Relaxed structures from a DFT study of these cases:
- an S vacancy with added 2 F near the interface of amorphous SiO2 on monolayer MoS2
- an S vacancy near the interface of amorphous SiO2 on monolayer MoS2

They can include metastable forms and reference structures, such as a clean host or a free molecule. Learned potentials proposed many of the starting structures, and made any amorphous part.

A periodic cell (F2H8Mo16O86S31Si41, charge +1, net moment 1 μB), relaxed in r2SCAN+rVV10:
184
Lattice="12.6898 0 0 0 10.9897 0 0 0 22.2049" pbc="T T T"
S 2.434 2.74 1.462
S 5.606 2.704 1.498
S 8.775 2.712 1.513
S 11.945 2.708 1.474
S 0.875 5.502 1.481
S 4.003 5.497 1.493
S 7.185 5.468 1.512
S 10.366 5.475 1.498
S 2.449 8.232 1.527
S 5.601 8.236 1.523
S 8.778 8.233 1.521
S 11.947 8.222 1.52
S 0.824 10.971 1.497
S 4.038 10.987 1.504
S 7.19 10.965 1.531
S 10.356 10.959 1.525
Mo 0.853 1.827 3.002
Mo 4.007 1.826 3.029
Mo 2.438 4.562 3.024
Mo 11.973 4.561 3.03
Mo 7.188 1.81 3.081
Mo 10.367 1.808 3.071
Mo 5.582 4.547 3.051
Mo 8.783 4.547 3.061
Mo 0.856 7.311 3.07
Mo 4.022 7.308 3.083
Mo 7.192 7.306 3.066
Mo 10.363 7.298 3.069
Mo 8.772 10.048 3.089
Mo 11.952 10.048 3.088
Mo 2.434 10.08 3.067
Mo 5.598 10.067 3.09
F 2.454 2.755 4.266
S 4.004 0.041 4.62
S 5.565 2.725 4.613
S 8.786 2.728 4.633
S 11.991 2.744 4.572
S 3.996 5.445 4.612
S 0.868 5.45 4.602
S 7.181 5.459 4.612
S 10.38 5.456 4.608
S 2.44 8.239 4.63
S 5.615 8.219 4.63
S 8.774 8.203 4.635
S 11.946 8.205 4.631
S 0.855 10.989 4.59
S 7.187 10.974 4.649
S 10.352 10.968 4.63
F 0.855 10.364 6.213
O 11.098 1.454 7.082
H 4.508 8.628 7.217
O 4.57 9.58 7.325
H 10.95 0.567 7.428
O 11 4.015 7.658
H 10.2 8.33 7.68
O 9.653 9.136 7.679
H 12.026 6.954 7.77
O 0.645 2.754 7.914
O 11.102 6.7 7.856
Si 11.701 2.608 8.043
O 7.164 9.86 7.966
Si 5.63 10.106 8.439
O 5.291 0.676 8.664
Si 10.846 5.29 8.661
Si 8.395 9.091 8.7
O 3.104 2.15 8.854
O 8.001 7.571 9.086
Si 1.552 2.336 9.211
O 9.326 5.323 9.194
O 5.513 3.146 9.433
Si 4.569 1.847 9.502
O 6.613 5.423 9.482
O 11.392 2.258 9.61
O 0.914 0.918 9.748
O 11.996 5.125 9.779
Si 8.035 6.127 9.781
O 5.499 9.284 9.818
O 8.725 9.844 10.086
Si 5.54 4.517 10.284
O 4.053 5.135 10.256
Si 12.133 1.074 10.446
O 1.314 3.458 10.376
O 1.644 6.055 10.439
O 11.18 10.759 10.384
Si 0.586 4.864 10.728
O 3.676 7.651 10.688
Si 3.133 6.194 11.047
Si 4.518 8.952 11.045
Si 9.68 10.711 11.023
O 9.1 1.244 11.114
O 4.421 1.549 11.085
O 3.46 10.152 11.274
O 8.135 6.088 11.396
O 5.874 4.373 11.87
O 12.423 1.472 11.99
O 10.574 5.98 11.997
Si 3.742 0.516 12.123
O 9.141 3.671 12.17
O 0.191 4.988 12.31
O 6.975 2.144 12.411
Si 8.6 2.152 12.363
Si 9.154 5.293 12.36
O 5.452 8.762 12.358
O 0.742 10.083 12.503
O 9.715 10.094 12.527
O 2.357 1.162 12.636
O 3.12 5.964 12.659
O 12.543 7.611 12.753
Si 0.835 0.677 12.874
Si 11.894 6.14 12.917
Si 6.059 3.306 13.067
O 4.759 0.097 13.318
Si 0.701 8.783 13.462
Si 5.776 9.836 13.537
O 7.296 10.35 13.509
O 9.072 1.343 13.707
O 4.651 2.806 13.708
O 2.224 8.24 13.689
Si 8.851 10.711 13.77
O 8.872 5.602 13.911
Si 2.777 6.75 14.034
O 6.884 3.904 14.339
O 0.458 0.892 14.421
O 11.408 6.013 14.461
O 1.591 6.033 14.905
O 4.139 6.839 14.92
O 0.066 9.294 14.88
O 5.536 9.113 14.951
Si 9.9 6.05 15.071
Si 4.064 2.866 15.226
O 9.354 10.093 15.159
O 2.845 3.893 15.267
O 9.311 7.48 15.543
Si 0.27 10.754 15.568
O 3.538 1.421 15.717
Si 4.818 7.978 15.843
Si 6.781 3.666 15.94
Si 1.799 4.859 16.009
O 5.212 3.4 16.25
O 9.921 5.004 16.303
Si 9.238 8.921 16.259
O 7.633 2.354 16.404
O 11.736 0.248 16.467
O 0.513 3.962 16.477
O 1.608 10.737 16.471
O 3.662 8.706 16.717
O 7.367 4.912 16.808
O 5.929 7.413 16.901
Si 2.665 0.866 16.958
O 7.857 9.165 17.099
O 10.522 8.944 17.228
O 2.401 5.512 17.377
Si 8.85 4.915 17.511
O 9.606 1.104 17.642
O 1.9 2.078 17.706
Si 8.369 2.108 17.84
Si 11.174 0.841 17.851
Si 0.613 3.069 17.853
O 3.642 0.106 17.997
Si 6.671 8.43 17.95
Si 3.852 9.493 18.121
O 11.983 2.206 18.201
O 8.967 3.537 18.35
O 9.161 6.159 18.471
O 5.438 9.344 18.54
H 6.728 0.862 18.747
O 12.682 8.491 18.693
Si 11.17 9.088 18.695
O 7.329 1.581 18.961
Si 2.091 5.279 18.967
O 11.32 10.689 19.015
O 0.955 4.104 19.057
O 2.705 8.917 19.111
O 7.415 7.841 19.263
H 4.008 4.212 19.371
Si 8.894 7.251 19.628
Si 1.321 8.208 19.6
O 1.536 6.614 19.673
O 10.122 8.325 19.69
O 3.446 4.885 19.763
O 8.848 6.587 21.103
O 1.004 8.726 21.112
H 0.922 9.676 21.232
H 8.11 5.999 21.289

A periodic cell (F2H8Mo16O86S31Si41, charge +2), relaxed in r2SCAN+rVV10:
184
Lattice="12.6898 0 0 0 10.9897 0 0 0 22.2049" pbc="T T T"
S 2.316 2.983 1.424
S 0.717 0.214 1.47
S 3.943 0.213 1.506
S 7.103 0.194 1.503
S 10.261 0.188 1.497
S 5.52 2.936 1.468
S 8.679 2.93 1.5
S 11.843 2.927 1.463
S 0.764 5.73 1.461
S 3.904 5.728 1.475
S 7.092 5.679 1.495
S 10.274 5.689 1.489
S 2.348 8.445 1.508
S 5.51 8.439 1.496
S 8.685 8.439 1.492
S 11.851 8.444 1.502
Mo 0.752 2.05 2.995
Mo 3.902 2.108 2.989
Mo 2.326 4.796 2.997
Mo 5.487 4.766 3.035
Mo 8.689 4.765 3.05
Mo 11.876 4.772 3.022
Mo 7.096 7.514 3.043
Mo 2.296 10.288 3.045
Mo 7.087 2.027 3.065
Mo 10.272 2.022 3.056
Mo 0.755 7.531 3.058
Mo 3.927 7.536 3.071
Mo 10.269 7.519 3.053
Mo 5.552 10.253 3.077
Mo 8.683 10.264 3.061
Mo 11.849 10.28 3.061
F 2.331 2.981 4.225
S 3.908 0.262 4.414
S 7.121 0.201 4.636
S 10.258 0.188 4.608
S 0.737 0.263 4.598
S 8.688 2.942 4.618
S 5.465 2.956 4.602
S 11.896 2.953 4.57
S 0.767 5.67 4.589
S 3.89 5.669 4.592
S 7.087 5.675 4.597
S 10.286 5.675 4.601
S 5.535 8.412 4.621
S 8.678 8.42 4.612
S 11.849 8.44 4.618
S 2.329 8.457 4.622
F 3.794 0.466 5.98
O 11.273 1.417 7.035
H 10.802 0.674 7.429
O 4.617 9.278 7.427
O 9.613 8.99 7.588
O 11.057 3.999 7.656
H 10.198 8.214 7.655
H 3.711 9.176 7.733
O 0.718 2.757 7.922
O 11.191 6.674 7.935
O 7.138 9.726 7.913
Si 11.777 2.598 8.036
H 12.081 7.008 8.093
Si 5.644 9.979 8.487
O 5.287 0.562 8.645
Si 10.897 5.245 8.703
Si 8.391 8.989 8.659
O 3.147 2.073 8.852
O 8.018 7.488 9.12
Si 1.602 2.29 9.224
O 9.37 5.258 9.207
O 5.562 3.038 9.445
Si 4.607 1.747 9.51
O 6.664 5.314 9.497
O 11.421 2.203 9.577
O 0.937 0.863 9.706
O 12.047 5.048 9.812
Si 8.069 6.041 9.811
O 5.587 9.268 9.925
O 8.754 9.819 9.986
Si 5.584 4.414 10.298
O 4.094 5.03 10.261
O 11.199 10.701 10.341
Si 12.157 1.011 10.418
O 1.364 3.386 10.407
O 1.698 5.984 10.445
O 3.76 7.559 10.649
Si 0.641 4.797 10.762
Si 3.194 6.113 11.045
Si 9.693 10.648 10.975
O 9.119 1.18 11.085
O 4.448 1.434 11.083
Si 4.563 8.858 11.099
O 3.475 10.04 11.3
O 8.176 6.005 11.422
O 5.912 4.281 11.883
O 12.45 1.399 11.96
O 10.616 5.88 12.021
Si 3.76 0.418 12.133
O 9.169 3.584 12.175
O 0.248 4.923 12.339
O 7.003 2.053 12.423
Si 8.627 2.066 12.356
Si 9.193 5.202 12.386
O 5.45 8.646 12.434
O 0.75 10.007 12.495
O 9.705 9.996 12.462
O 2.375 1.078 12.622
O 3.176 5.911 12.658
O 12.562 7.538 12.767
Si 0.849 0.601 12.862
Si 11.931 6.061 12.945
Si 6.095 3.218 13.086
O 4.779 0.015 13.329
Si 0.723 8.713 13.466
O 7.316 10.258 13.512
Si 5.794 9.758 13.577
O 9.114 1.237 13.681
O 4.682 2.729 13.725
O 2.249 8.175 13.684
Si 8.878 10.609 13.736
O 8.918 5.499 13.939
Si 2.814 6.69 14.034
O 0.469 0.827 14.406
O 6.924 3.815 14.354
O 11.448 5.933 14.489
O 1.63 5.966 14.903
O 4.172 6.783 14.925
O 0.093 9.232 14.883
O 5.553 9.073 15.007
Si 9.94 5.959 15.1
O 9.408 9.983 15.112
Si 4.1 2.797 15.245
O 2.891 3.835 15.293
O 9.337 7.383 15.569
Si 0.289 10.697 15.562
O 3.566 1.354 15.732
Si 4.838 7.911 15.868
Si 6.821 3.585 15.955
Si 1.833 4.801 16.018
Si 9.268 8.844 16.242
O 5.252 3.322 16.268
O 9.967 4.925 16.343
O 7.672 2.273 16.424
O 11.755 0.193 16.46
O 0.549 3.902 16.486
O 1.624 10.685 16.47
O 3.673 8.619 16.747
O 7.408 4.832 16.823
O 5.957 7.346 16.92
Si 2.686 0.803 16.969
O 7.885 9.111 17.073
O 10.547 8.884 17.221
O 2.42 5.468 17.391
Si 8.883 4.832 17.539
O 9.636 1.021 17.68
O 1.929 2.018 17.723
Si 11.211 0.775 17.855
Si 8.397 2.026 17.863
Si 0.643 3.009 17.86
Si 6.706 8.383 17.94
O 3.652 0.034 18.013
Si 3.877 9.424 18.137
O 12.013 2.144 18.209
O 8.992 3.455 18.382
O 9.183 6.067 18.518
O 5.471 9.292 18.54
H 6.722 0.806 18.734
O 0.033 8.409 18.667
Si 11.213 9.018 18.674
O 7.35 1.492 18.979
Si 2.116 5.218 18.977
O 11.385 10.614 19.013
O 0.978 4.046 19.069
O 2.745 8.841 19.146
H 4.063 4.195 19.319
O 7.466 7.813 19.254
Si 8.932 7.207 19.627
Si 1.348 8.138 19.596
O 1.571 6.547 19.715
O 10.176 8.26 19.69
O 3.475 4.81 19.766
O 8.849 6.581 21.128
O 0.978 8.696 21.093
H 0.654 9.602 21.099
H 8.164 5.914 21.233

A periodic cell (F2H8Mo16O86S31Si41), relaxed in r2SCAN+rVV10:
184
Lattice="12.6898 0 0 0 10.9897 0 0 0 22.2049" pbc="T T T"
S 0.843 0.103 1.519
S 4.05 0.106 1.524
S 10.368 0.084 1.543
S 5.62 2.821 1.525
S 8.788 2.829 1.545
S 11.96 2.822 1.512
S 2.447 2.853 1.493
S 0.887 5.616 1.521
S 4.011 5.615 1.535
S 7.194 5.579 1.547
S 10.383 5.587 1.538
S 8.789 8.34 1.547
S 7.198 0.09 1.554
S 2.463 8.348 1.565
S 5.608 8.344 1.552
S 11.964 8.336 1.55
Mo 0.867 1.934 3.043
Mo 4.022 1.932 3.048
Mo 7.199 1.921 3.108
Mo 10.382 1.92 3.098
Mo 2.445 4.672 3.059
Mo 5.59 4.66 3.086
Mo 8.795 4.661 3.095
Mo 11.989 4.668 3.069
Mo 0.87 7.431 3.107
Mo 4.034 7.43 3.124
Mo 7.198 7.42 3.094
Mo 10.379 7.417 3.099
Mo 2.448 10.206 3.091
Mo 5.607 10.176 3.115
Mo 8.782 10.16 3.106
Mo 11.966 10.174 3.099
F 2.44 2.847 4.286
S 0.87 0.148 4.639
S 10.368 0.082 4.643
S 4.013 0.153 4.641
S 5.573 2.832 4.64
S 12.008 2.844 4.612
S 0.882 5.567 4.639
S 4.004 5.561 4.649
S 7.189 5.575 4.645
S 10.395 5.573 4.641
S 7.196 0.093 4.674
S 8.797 2.836 4.661
S 5.626 8.343 4.672
S 8.782 8.321 4.659
S 11.965 8.341 4.662
S 2.448 8.376 4.67
O 4.593 9.771 7.029
F 2.302 10.389 7.047
O 11.127 1.429 7.088
H 3.309 10.106 7.079
H 10.886 0.57 7.452
O 11.027 3.997 7.664
H 10.21 8.367 7.72
O 9.649 9.159 7.698
H 12.067 6.933 7.801
O 0.667 2.722 7.928
O 11.142 6.687 7.907
O 7.13 9.818 7.908
Si 11.725 2.586 8.046
Si 5.537 10.068 8.244
Si 10.871 5.264 8.676
Si 8.346 9.092 8.67
O 5.37 0.613 8.823
O 3.128 2.084 8.883
O 8.029 7.557 9.081
Si 1.574 2.261 9.211
O 9.35 5.303 9.204
O 5.498 3.148 9.421
Si 4.601 1.813 9.534
O 6.648 5.392 9.479
O 5.311 9.088 9.54
O 11.397 2.227 9.61
O 0.905 0.857 9.744
O 12 5.055 9.809
Si 8.056 6.118 9.772
O 8.654 9.855 10.066
Si 5.55 4.514 10.271
O 4.093 5.199 10.251
O 11.147 10.722 10.343
Si 12.124 1.021 10.425
O 1.326 3.378 10.393
O 1.64 5.98 10.456
Si 0.596 4.781 10.742
O 3.543 7.685 10.846
Si 4.497 8.96 10.898
Si 9.648 10.692 10.983
O 9.097 1.234 11.099
O 4.435 1.634 11.145
Si 3.117 6.175 11.072
O 3.512 10.22 11.159
O 8.15 6.082 11.393
O 5.873 4.352 11.866
O 12.407 1.388 11.981
O 10.588 5.955 12.002
Si 3.759 0.523 12.097
O 5.553 8.847 12.142
O 9.15 3.654 12.162
O 0.189 4.91 12.327
Si 9.162 5.275 12.349
O 6.989 2.128 12.43
Si 8.611 2.136 12.354
O 0.776 10.016 12.499
O 9.705 10.069 12.488
O 2.356 1.122 12.627
O 3.095 5.865 12.679
O 12.576 7.544 12.762
Si 0.842 0.616 12.852
Si 11.91 6.08 12.921
Si 6.055 3.288 13.06
O 4.743 0.05 13.304
Si 5.799 9.808 13.423
Si 0.729 8.722 13.463
O 7.303 10.364 13.501
O 9.104 1.323 13.691
O 4.657 2.775 13.72
O 2.244 8.175 13.714
Si 8.865 10.692 13.739
O 8.876 5.57 13.904
Si 2.772 6.672 14.04
O 6.867 3.902 14.34
O 0.465 0.836 14.403
O 11.413 5.963 14.465
O 5.565 8.972 14.779
O 1.577 5.979 14.923
O 4.134 6.743 14.931
O 0.08 9.242 14.876
Si 9.902 6.009 15.066
O 9.38 10.053 15.118
Si 4.07 2.827 15.232
O 2.842 3.843 15.284
O 9.316 7.439 15.54
Si 0.278 10.706 15.552
O 3.545 1.381 15.724
Si 4.847 7.927 15.764
Si 6.78 3.637 15.934
Si 1.793 4.807 16.022
Si 9.252 8.893 16.227
O 5.215 3.359 16.262
O 9.916 4.964 16.3
O 11.746 0.209 16.45
O 7.641 2.32 16.374
O 0.506 3.91 16.486
O 1.611 10.694 16.465
O 3.722 8.724 16.622
O 7.367 4.869 16.823
O 5.955 7.389 16.841
Si 2.665 0.823 16.957
O 7.865 9.154 17.057
O 10.53 8.914 17.204
O 2.394 5.455 17.392
Si 8.854 4.863 17.515
O 9.604 1.045 17.611
O 1.893 2.027 17.712
Si 11.173 0.79 17.833
Si 8.37 2.053 17.809
Si 0.606 3.017 17.86
Si 6.688 8.397 17.9
O 3.64 0.061 17.997
Si 3.873 9.447 18.063
O 11.972 2.158 18.197
O 8.976 3.473 18.333
O 9.179 6.085 18.496
O 5.454 9.303 18.497
H 6.731 0.792 18.708
O 0.001 8.445 18.66
Si 11.179 9.042 18.671
O 7.322 1.52 18.92
Si 2.077 5.226 18.981
O 2.725 8.82 19.019
O 11.324 10.642 18.997
O 0.945 4.047 19.067
O 7.431 7.797 19.206
H 3.972 4.133 19.434
Si 8.897 7.21 19.62
Si 1.335 8.164 19.562
O 1.514 6.566 19.668
O 10.134 8.274 19.66
O 3.427 4.84 19.787
O 8.829 6.603 21.112
O 1.051 8.718 21.061
H 1.083 9.666 21.21
H 8.044 6.112 21.373

A periodic cell (F2H8Mo16O86S31Si41, charge +1, net moment 1 μB), relaxed in r2SCAN+rVV10:
184
Lattice="12.6898 0 0 0 10.9897 0 0 0 22.2049" pbc="T T T"
S 0.012 2.364 1.588
S 3.193 2.395 1.591
S 6.34 2.366 1.625
S 9.518 2.377 1.612
S 7.924 5.139 1.624
S 11.117 5.145 1.592
S 1.626 5.163 1.59
S 4.751 5.16 1.612
S 0.016 7.898 1.624
S 3.192 7.913 1.633
S 6.351 7.906 1.646
S 9.526 7.897 1.63
S 1.589 10.649 1.622
S 11.11 10.623 1.629
S 4.791 10.65 1.649
S 7.933 10.623 1.652
Mo 1.603 1.491 3.138
Mo 0.034 4.216 3.132
Mo 3.179 4.227 3.139
Mo 4.755 1.491 3.175
Mo 7.935 1.476 3.19
Mo 11.115 1.475 3.173
Mo 6.331 4.213 3.173
Mo 9.53 4.219 3.155
Mo 1.602 6.976 3.178
Mo 4.767 6.976 3.195
Mo 7.941 6.971 3.184
Mo 11.121 6.972 3.168
Mo 0.016 9.726 3.191
Mo 3.187 9.748 3.201
Mo 6.352 9.721 3.233
Mo 9.531 9.715 3.199
F 3.168 2.414 4.385
S 0.04 2.4 4.697
S 6.329 2.398 4.74
S 9.527 2.407 4.718
S 1.609 5.114 4.709
S 4.737 5.114 4.728
S 7.94 5.123 4.724
S 11.135 5.128 4.698
S 0.012 7.884 4.74
S 3.176 7.89 4.737
S 9.539 7.868 4.738
S 11.118 10.64 4.743
S 1.594 10.696 4.731
S 6.361 7.869 4.764
S 7.963 10.645 4.766
S 4.749 10.658 4.757
O 4.37 9.938 6.769
H 2.86 9.407 7.101
O 10.987 1.606 7.163
F 1.985 9.07 7.286
H 10.502 0.87 7.55
O 9.269 9.216 7.584
O 10.683 4.209 7.719
H 9.865 8.45 7.66
H 11.794 7.175 7.815
O 10.87 6.903 7.858
O 6.829 10.031 7.87
O 0.386 3.044 7.954
Si 11.452 2.84 8.105
Si 5.248 10.301 8.101
O 4.994 0.836 8.587
Si 8.039 9.266 8.637
Si 10.583 5.517 8.692
O 2.844 2.356 8.841
O 7.616 7.792 9.146
Si 1.3 2.56 9.224
O 9.066 5.606 9.223
O 4.753 9.272 9.239
O 5.275 3.293 9.406
Si 4.313 2.007 9.458
O 6.355 5.568 9.499
O 0.655 1.129 9.713
O 11.146 2.493 9.67
O 11.75 5.34 9.791
Si 7.735 6.339 9.815
O 8.425 10.104 9.955
Si 5.282 4.65 10.284
O 3.788 5.256 10.263
O 10.902 10.962 10.279
Si 11.882 1.252 10.43
O 1.068 3.65 10.415
O 1.402 6.243 10.482
Si 0.331 5.058 10.749
Si 4.248 9.139 10.759
O 3.509 7.748 10.914
Si 9.402 10.914 10.919
O 4.19 1.688 11.039
O 8.826 1.443 11.056
Si 2.893 6.299 11.104
O 3.19 10.309 11.12
O 7.835 6.286 11.43
O 5.515 9.242 11.782
O 5.612 4.488 11.871
Si 3.49 0.625 12.035
O 12.17 1.562 11.99
O 10.28 6.142 12.009
O 8.85 3.848 12.14
Si 8.351 2.319 12.337
O 12.594 5.145 12.321
O 6.73 2.276 12.444
Si 8.857 5.463 12.368
O 9.457 10.252 12.402
O 0.519 10.183 12.496
O 2.116 1.274 12.569
O 2.825 5.97 12.699
O 12.234 7.756 12.774
Si 0.607 0.778 12.852
Si 11.598 6.282 12.933
Si 5.794 3.432 13.079
O 4.495 0.16 13.225
Si 5.624 9.974 13.235
Si 0.451 8.89 13.462
O 7.09 10.566 13.49
O 8.899 1.5 13.647
O 4.39 2.906 13.712
O 1.952 8.292 13.672
Si 8.662 10.869 13.69
O 8.582 5.731 13.927
Si 2.476 6.798 14.047
O 0.269 1.005 14.407
O 6.593 4.054 14.357
O 5.35 8.922 14.418
O 11.121 6.122 14.475
O 1.272 6.122 14.924
O 12.528 9.42 14.883
O 3.819 6.875 14.958
O 9.217 10.197 15.035
Si 9.615 6.16 15.087
Si 3.788 2.976 15.223
O 2.562 3.997 15.259
O 9.048 7.597 15.558
Si 4.642 8.106 15.604
Si 0.033 10.884 15.559
O 3.254 1.535 15.717
Si 6.498 3.78 15.953
Si 1.512 4.947 16.017
Si 9.039 9.08 16.182
O 4.928 3.507 16.26
O 9.63 5.109 16.314
O 11.484 0.407 16.42
O 7.354 2.454 16.375
O 3.619 9.082 16.403
O 0.228 4.054 16.487
O 1.336 10.861 16.512
O 5.755 7.613 16.696
O 7.087 5.003 16.856
Si 2.396 0.998 16.975
O 7.64 9.402 16.968
O 10.309 9.081 17.173
O 2.127 5.592 17.384
Si 8.581 4.982 17.54
O 9.336 1.174 17.595
O 1.631 2.203 17.734
Si 10.91 0.951 17.819
Si 8.091 2.168 17.803
Si 6.473 8.601 17.784
Si 0.329 3.178 17.871
Si 3.674 9.634 17.927
O 3.386 0.239 18.005
O 11.697 2.318 18.207
O 8.699 3.582 18.339
O 5.239 9.483 18.407
O 8.934 6.168 18.558
Si 10.951 9.198 18.646
H 6.446 0.904 18.685
O 12.463 8.603 18.668
O 2.526 8.869 18.774
O 7.051 1.616 18.912
Si 1.82 5.37 18.975
O 11.087 10.796 18.974
O 0.661 4.218 19.073
O 7.217 7.972 19.072
H 3.715 4.265 19.376
Si 1.165 8.317 19.479
Si 8.646 7.38 19.581
O 9.898 8.422 19.624
O 1.293 6.722 19.67
O 3.168 4.949 19.771
O 1.054 8.96 20.972
H 1.052 9.918 21.033
O 8.492 6.866 21.109
H 7.809 6.21 21.27

A periodic cell (F2H8Mo16O86S31Si41, charge -1, net moment 1 μB), relaxed in r2SCAN+rVV10:
184
Lattice="12.6898 0 0 0 10.9897 0 0 0 22.2049" pbc="T T T"
S 0.749 0.168 1.52
S 3.952 0.168 1.518
S 7.109 0.155 1.544
S 10.278 0.151 1.541
S 2.352 2.918 1.513
S 5.517 2.868 1.532
S 8.699 2.883 1.55
S 11.881 2.87 1.531
S 7.116 5.63 1.532
S 10.288 5.635 1.538
S 0.73 5.692 1.46
S 3.978 5.687 1.462
S 2.365 8.41 1.546
S 5.538 8.412 1.518
S 8.702 8.402 1.533
S 11.853 8.406 1.529
Mo 2.353 4.812 2.943
Mo 0.791 1.973 3.072
Mo 3.918 1.973 3.068
Mo 7.103 1.977 3.107
Mo 10.294 1.976 3.105
Mo 5.508 4.717 3.068
Mo 8.704 4.72 3.093
Mo 11.89 4.723 3.069
Mo 0.757 7.485 3.07
Mo 3.962 7.484 3.069
Mo 7.11 7.479 3.073
Mo 10.284 7.475 3.088
Mo 5.52 10.226 3.095
Mo 8.69 10.219 3.095
Mo 11.87 10.226 3.093
Mo 2.353 10.254 3.077
F 2.355 2.628 4.383
S 10.273 0.133 4.639
S 0.774 0.168 4.643
S 3.93 0.175 4.633
S 5.477 2.899 4.638
S 11.922 2.906 4.621
S 0.809 5.614 4.604
S 3.9 5.612 4.598
S 7.096 5.639 4.63
S 10.299 5.634 4.636
S 2.361 8.406 4.625
S 5.531 8.385 4.642
S 8.687 8.379 4.644
S 11.875 8.386 4.649
S 7.1 0.144 4.663
S 8.702 2.894 4.661
O 11.135 1.386 7.107
O 4.594 9.78 7.084
H 3.294 10.181 7.17
F 2.316 10.503 7.205
H 10.962 0.497 7.435
H 11.958 6.754 7.384
O 11.048 3.954 7.668
H 10.247 8.367 7.708
O 9.701 9.169 7.725
O 11.121 6.642 7.848
O 0.694 2.682 7.925
O 7.164 9.809 7.924
Si 11.751 2.544 8.04
Si 5.57 10.06 8.264
Si 10.896 5.237 8.652
Si 8.386 9.087 8.674
O 5.428 0.602 8.871
O 3.168 2.073 8.895
O 8.078 7.548 9.084
Si 1.608 2.237 9.202
O 9.39 5.286 9.23
O 5.532 3.143 9.431
Si 4.638 1.804 9.545
O 6.684 5.388 9.481
O 11.436 2.209 9.617
O 5.373 9.078 9.573
O 0.949 0.84 9.767
O 12.029 5.054 9.79
Si 8.094 6.11 9.772
O 8.687 9.841 10.082
Si 5.583 4.512 10.27
O 4.13 5.202 10.253
Si 12.163 1.008 10.433
O 1.357 3.37 10.375
O 11.188 10.707 10.362
O 1.671 5.973 10.455
Si 0.623 4.771 10.719
O 3.567 7.684 10.855
Si 4.533 8.951 10.91
Si 9.686 10.678 10.989
O 9.137 1.223 11.106
Si 3.145 6.171 11.07
O 4.463 1.639 11.162
O 3.553 10.216 11.171
O 8.175 6.076 11.398
O 5.903 4.348 11.867
O 12.441 1.381 11.991
O 10.616 5.951 11.998
Si 3.796 0.52 12.106
O 9.185 3.645 12.164
O 5.57 8.824 12.172
O 0.216 4.896 12.309
Si 9.192 5.268 12.345
O 7.023 2.121 12.425
Si 8.646 2.127 12.354
O 0.811 10.005 12.502
O 9.741 10.061 12.5
O 2.391 1.109 12.645
O 3.126 5.858 12.678
O 12.612 7.531 12.759
Si 0.876 0.605 12.858
Si 11.943 6.066 12.909
Si 6.087 3.279 13.054
O 4.78 0.044 13.315
Si 5.829 9.799 13.438
Si 0.76 8.71 13.462
O 7.335 10.353 13.505
O 9.131 1.316 13.697
O 4.693 2.758 13.717
O 2.275 8.165 13.721
Si 8.896 10.685 13.746
O 8.91 5.56 13.902
Si 2.807 6.663 14.042
O 6.896 3.896 14.334
O 0.491 0.821 14.407
O 11.449 5.947 14.455
O 5.601 8.973 14.802
O 1.617 5.966 14.928
O 4.172 6.738 14.926
O 0.104 9.225 14.873
Si 9.94 6 15.059
O 9.407 10.05 15.127
Si 4.099 2.81 15.226
O 2.858 3.81 15.255
O 9.358 7.435 15.525
Si 0.309 10.687 15.554
O 3.59 1.363 15.728
Si 4.878 7.918 15.774
Si 6.804 3.636 15.929
Si 1.829 4.781 16.015
Si 9.285 8.882 16.23
O 5.237 3.365 16.252
O 9.949 4.959 16.296
O 7.657 2.316 16.37
O 11.783 0.19 16.456
O 0.533 3.898 16.478
O 1.653 10.67 16.45
O 3.75 8.708 16.629
O 7.399 4.868 16.81
O 5.984 7.373 16.848
Si 2.698 0.802 16.953
O 7.896 9.133 17.056
O 10.559 8.901 17.207
O 2.455 5.404 17.383
Si 8.883 4.861 17.51
O 9.631 1.046 17.581
O 1.915 2.007 17.691
Si 11.195 0.779 17.831
Si 8.397 2.048 17.801
Si 0.633 3 17.851
Si 6.719 8.382 17.906
O 3.667 0.044 17.998
Si 3.902 9.43 18.074
O 11.993 2.15 18.183
O 9.001 3.469 18.322
O 9.204 6.088 18.482
O 5.489 9.296 18.494
O 0.026 8.447 18.646
H 6.797 0.754 18.734
Si 11.204 9.037 18.681
O 7.359 1.512 18.916
Si 2.117 5.201 18.974
O 2.77 8.787 19.028
O 11.322 10.638 18.995
O 0.982 4.024 19.057
O 7.456 7.788 19.213
H 3.904 4.003 19.611
O 1.552 6.557 19.612
Si 8.921 7.195 19.63
Si 1.354 8.159 19.553
O 10.158 8.259 19.658
O 3.451 4.826 19.806
O 0.977 8.799 20.979
O 8.859 6.568 21.104
H 8.045 6.189 21.452
H 1.588 8.706 21.724
